Relaxed crystal structures

Ca6Pd2Zn (P-62m), relaxed in PBEsol:
{"group": "P-62m", "cell": {"a": 7.868, "c": 4.556}, "sites": [["Ca", "3f", 0.4151, 0, 0], ["Ca", "3g", 0.7363, 0, 0.5], ["Zn", "1a", 0, 0, 0], ["Pd", "2d", "1/3", "2/3", 0.5]]}

Zr6RePd2 (P-62m), relaxed in PBEsol:
{"group": "P-62m", "cell": {"a": 7.787, "c": 3.363}, "sites": [["Zr", "3f", 0.3969, 0, 0], ["Zr", "3g", 0.7359, 0, 0.5], ["Re", "1a", 0, 0, 0], ["Pd", "2d", "1/3", "2/3", 0.5]]}

Pd8P (P-62m), relaxed in PBEsol:
{"group": "P-62m", "cell": {"a": 7.275, "c": 2.841}, "sites": [["Pd", "3f", 0.3766, 0, 0], ["Pd", "3g", 0.7426, 0, 0.5], ["P", "1a", 0, 0, 0], ["Pd", "2d", "1/3", "2/3", 0.5]]}

Ac6CoPd2 (P-62m), relaxed in PBEsol:
{"group": "P-62m", "cell": {"a": 8.572, "c": 4.224}, "sites": [["Ac", "3f", 0.4153, 0, 0], ["Ac", "3g", 0.7631, 0, 0.5], ["Co", "1a", 0, 0, 0], ["Pd", "2d", "1/3", "2/3", 0.5]]}

Zr6OsPd2 (P-62m), relaxed in PBEsol:
{"group": "P-62m", "cell": {"a": 7.74, "c": 3.403}, "sites": [["Zr", "3f", 0.4009, 0, 0], ["Zr", "3g", 0.7409, 0, 0.5], ["Os", "1a", 0, 0, 0], ["Pd", "2d", "1/3", "2/3", 0.5]]}
